BaAu2SnSeO3 (P1)

This crystal was derived from BaAu2SnS4 (I222; itself a constructed crystal) by replacing 25% of the S by Se in an ordered pattern, then replacing S by O.

PBEsol: plane-wave DFT (our DFT code), gave the structure
HSE06: hybrid DFT (VASP), at the PBEsol geometry
SevenNet-0: machine-learned potential, relaxed for itself

Computing times, on virtual CPUs of a shared AMD EPYC server
Method | k-points | One run
PBEsol (our DFT code) | 5×5×6 | 1.9 min on 1 CPU
r2SCAN (VASP) | 5×5×6 | not given
rMS-RPBEl (VASP) | 5×5×6 | not given
HSE06 (VASP) | 3×3×3 | not given
SevenNet-0 | n/a | under 1 s on 1 CPU
One run is the wall time to compute the 8-atom cell from scratch, at fixed geometry with those k-points, plus any analysis of its bands, orbitals and charges, which differs between methods.

An atom moved by 1.2 Å as the cell relaxed, so its bonds may not be those that it was built with. The cell's proportions changed by 77% as it relaxed.

Property | Method and value
Band gap (eV) | PBEsol gives 0.84, HSE06 gives 1.83
Formation energy (eV/atom) | PBEsol gives −1.059, SevenNet-0 gives −1.103
Volume per atom (Å³) | PBEsol gives 20.81, SevenNet-0 gives 22.16
Bulk modulus (GPa) | SevenNet-0 gives 25
Harmonic-mean electron mass (m_e) | PBEsol gives 0.529

In PBEsol the gap is nearly direct; the valence edge is mainly Se p and Au d. The hybrid HISS in our DFT code has no result, as it relaxes the crystal to another structure.

At 0 K, SevenNet-0 finds it unstable, with imaginary vibration in a supercell of 64 atoms (down to 47i cm⁻¹).

The crystal is triclinic (P1). Its primitive cell in fractional coordinates:
a, b, c = 4.453, 6.815, 7.531 Å; α, β, γ = 129.88°, 97.67°, 97.64°
Se 0.6331 0.5102 0.328
O 0.16 0.1379 0.763
O 0.4631 0.8643 0.1011
O 0.8002 0.4914 0.8226
Sn 0.4643 0.5005 0.9803
Ba 0.9769 0.9768 0.9841
Au 0.6328 0.1739 0.4655
Au 0.3696 0.8451 0.5554

Ba has 4 O at 2.62 to 2.75 Å; Sn has 3 O at 1.99 to 2.02 and 1 Se at 2.58 Å.